Relaxed surfaces of Al3Cu4 (Cmcm)

Miller indices refer to the conventional cell with roughly a = 18.7 Å, b = 4.5 Å, c = 4.2 Å. A slab's termination, or an adsorbate's site, needn't be the most stable one. Unless it was free, the lattice is the bulk crystal's, which may come from another functional.

A (001) slab (18 Al and 24 Cu atoms), relaxed in r2SCAN:
42
Lattice="4.4609 0 0 2.2305 9.4254 0 0 0 24.7058" pbc="T T F"
Al 1.382 2.781 6.938
Al 3.613 6.643 6.939
Al 1.388 -0.001 6.956
Cu 3.648 1.357 7.059
Cu 3.63 4.038 7.052
Cu 1.399 5.387 7.05
Cu 5.878 8.067 7.059
Al 3.112 0 9.14
Al 3.107 2.766 9.143
Al 5.338 6.659 9.142
Cu 0.837 1.367 9.197
Cu 5.307 4.047 9.17
Cu 3.076 5.379 9.17
Cu 3.068 8.058 9.198
Al 1.346 0 11.297
Cu 3.631 1.367 11.285
Al 1.349 2.778 11.294
Cu 3.622 4.053 11.287
Cu 1.394 5.373 11.288
Al 3.581 6.648 11.294
Cu 5.864 8.059 11.285
Al 3.115 0 13.409
Cu 0.828 1.367 13.421
Al 3.11 2.777 13.412
Cu 5.297 4.052 13.418
Cu 3.069 5.373 13.418
Al 5.342 6.648 13.412
Cu 3.06 8.058 13.421
Cu 3.623 1.368 15.508
Cu 3.615 4.047 15.536
Cu 1.384 5.379 15.536
Cu 5.854 8.058 15.508
Al 1.349 0 15.565
Al 1.354 2.767 15.564
Al 3.584 6.659 15.563
Cu 0.814 1.358 17.647
Cu 3.043 8.068 17.647
Al 3.073 0.001 17.75
Cu 5.292 4.038 17.656
Cu 3.062 5.388 17.654
Al 3.079 2.782 17.767
Al 5.309 6.644 17.768

A (010) slab (30 Al and 40 Cu atoms), relaxed in r2SCAN with the first 22 atoms held:
70
Lattice="4.2263 0 0 0 18.8508 0 0 0 23.6361" pbc="T T F"
Cu 3.17 1.376 9.875
Cu 3.17 4.057 9.871
Cu 3.17 14.794 9.871
Cu 3.17 17.475 9.875
Cu 1.057 1.376 11.531
Cu 1.057 4.057 11.535
Cu 1.057 14.794 11.535
Cu 1.057 17.475 11.531
Al 1.057 6.644 11.584
Al 1.057 9.425 11.595
Al 1.057 12.207 11.584
Al 3.17 0 12.041
Al 3.17 2.781 12.052
Cu 3.17 5.369 12.101
Cu 3.17 8.049 12.105
Cu 3.17 10.801 12.105
Cu 3.17 13.482 12.101
Al 3.17 16.069 12.052
Cu 1.057 5.369 13.765
Cu 1.057 8.049 13.761
Cu 1.057 10.801 13.761
Cu 1.057 13.482 13.765
Cu 1.057 4.031 7.208
Al 1.057 6.64 7.171
Al 1.057 9.425 7.231
Al 1.057 12.211 7.171
Cu 1.057 14.82 7.208
Cu 1.057 1.359 7.289
Cu 1.057 17.491 7.289
Al 3.17 0 7.496
Al 3.17 2.791 7.471
Al 3.17 16.059 7.471
Cu 3.17 5.365 7.589
Cu 3.17 8.033 7.575
Cu 3.17 10.818 7.575
Cu 3.17 13.486 7.589
Al 1.057 0 9.434
Al 1.057 2.783 9.395
Cu 1.057 5.362 9.351
Cu 1.057 8.039 9.417
Cu 1.057 10.812 9.417
Cu 1.057 13.489 9.351
Al 1.057 16.068 9.395
Al 3.17 9.425 9.708
Al 3.17 6.636 9.76
Al 3.17 12.214 9.76
Al 1.057 0 13.928
Al 1.057 2.789 13.876
Al 1.057 16.062 13.876
Cu 3.17 1.386 14.219
Al 3.17 6.642 14.241
Al 3.17 9.425 14.202
Al 3.17 12.208 14.241
Cu 3.17 17.465 14.219
Cu 3.17 4.063 14.285
Cu 3.17 14.787 14.285
Cu 1.057 4.06 16.047
Cu 1.057 14.79 16.047
Cu 1.057 1.392 16.061
Al 1.057 9.425 16.14
Cu 1.057 17.458 16.061
Al 1.057 6.634 16.165
Al 1.057 12.217 16.165
Cu 3.17 8.066 16.347
Cu 3.17 10.785 16.347
Al 3.17 0 16.405
Cu 3.17 5.394 16.428
Cu 3.17 13.456 16.428
Al 3.17 2.786 16.465
Al 3.17 16.065 16.465

A (110) slab (18 Al and 24 Cu atoms), relaxed in r2SCAN with the first 14 atoms held:
42
Lattice="4.2263 0 0 0 9.6857 0 0 0 26.7128" pbc="T T F"
Cu 1.057 7.51 11.411
Al 3.17 8.967 11.59
Cu 1.057 4.902 12.032
Al 3.17 6.262 12.242
Al 1.057 2.396 12.676
Cu 3.17 3.756 12.885
Al 1.057 9.378 13.327
Cu 3.17 1.148 13.507
Al 1.057 6.668 13.957
Cu 3.17 8.156 14.14
Cu 1.057 4.139 14.505
Cu 3.17 5.546 14.754
Cu 1.057 1.53 15.118
Al 3.17 3.017 15.302
Cu 1.057 6.507 7.296
Al 3.17 7.866 7.334
Cu 1.057 3.918 7.823
Al 3.17 5.158 7.765
Al 1.057 1.433 8.378
Cu 3.17 2.739 8.5
Al 1.057 8.411 8.948
Cu 3.17 0.119 9.037
Al 1.057 5.665 9.646
Cu 3.17 7.127 9.84
Cu 1.057 3.138 10.232
Cu 3.17 4.518 10.411
Cu 1.057 0.495 10.814
Al 3.17 1.965 10.897
Cu 1.057 8.551 15.786
Al 3.17 0.33 15.937
Cu 1.057 5.935 16.379
Al 3.17 7.281 16.547
Al 1.057 3.388 17.002
Cu 3.17 4.751 17.16
Al 1.057 0.676 17.812
Cu 3.17 2.058 17.97
Cu 3.17 9.099 18.316
Al 1.057 7.69 18.441
Cu 1.057 5.196 18.865
Cu 3.17 6.55 18.952
Cu 1.057 2.734 19.317
Al 3.17 4.042 19.566

A (710) slab (30 Al and 40 Cu atoms), relaxed in r2SCAN:
70
Lattice="4.2263 0 0 0 18.2376 0 0 0 24.4242" pbc="T T F"
Al 3.17 16.923 7.142
Al 3.17 11.74 7.21
Cu 3.17 1.294 7.286
Al 3.17 6.487 7.325
Cu 3.17 3.939 7.374
Cu 3.17 9.193 7.408
Cu 3.17 14.362 7.367
Al 1.057 0.182 7.908
Cu 1.057 5.324 7.949
Al 1.057 13.23 7.944
Cu 1.057 2.685 7.969
Al 1.057 8.006 7.984
Cu 1.057 10.571 8.029
Cu 1.057 15.762 8.011
Al 3.17 2.523 9.392
Cu 3.17 5.201 9.512
Al 3.17 15.567 9.53
Cu 3.17 7.8 9.567
Al 3.17 10.344 9.605
Cu 3.17 13.007 9.637
Cu 3.17 18.182 9.599
Al 1.057 4.032 10.201
Cu 1.057 6.591 10.23
Cu 1.057 1.356 10.319
Cu 1.057 9.186 10.297
Al 1.057 11.825 10.397
Cu 1.057 14.397 10.351
Al 1.057 17.053 10.374
Al 3.17 6.416 11.687
Al 3.17 1.15 11.811
Cu 3.17 3.824 11.759
Cu 3.17 9.033 11.806
Cu 3.17 11.632 11.864
Al 3.17 14.164 11.909
Cu 3.17 16.829 11.924
Cu 1.057 5.228 12.5
Al 1.057 7.893 12.516
Al 1.057 2.669 12.613
Cu 1.057 10.425 12.56
Cu 1.057 13.023 12.618
Al 1.057 15.641 12.737
Cu 1.057 18.233 12.665
Al 3.17 10.231 14.027
Cu 3.17 2.463 14.106
Al 3.17 5.003 14.05
Cu 3.17 7.66 14.073
Cu 3.17 12.871 14.127
Cu 3.17 15.466 14.194
Al 3.17 18.025 14.223
Cu 1.057 3.875 14.826
Cu 1.057 9.05 14.787
Al 1.057 11.713 14.819
Al 1.057 6.489 14.894
Cu 1.057 14.257 14.857
Cu 1.057 16.855 14.912
Al 1.057 1.296 15.032
Cu 3.17 6.295 16.414
Cu 3.17 11.486 16.395
Al 3.17 14.051 16.44
Cu 3.17 1.134 16.455
Al 3.17 3.637 16.517
Al 3.17 8.827 16.48
Cu 3.17 16.733 16.475
Cu 1.057 12.864 17.016
Cu 1.057 2.525 17.138
Cu 1.057 7.694 17.057
Al 1.057 15.57 17.099
Cu 1.057 18.118 17.05
Al 1.057 10.317 17.214
Al 1.057 5.134 17.282
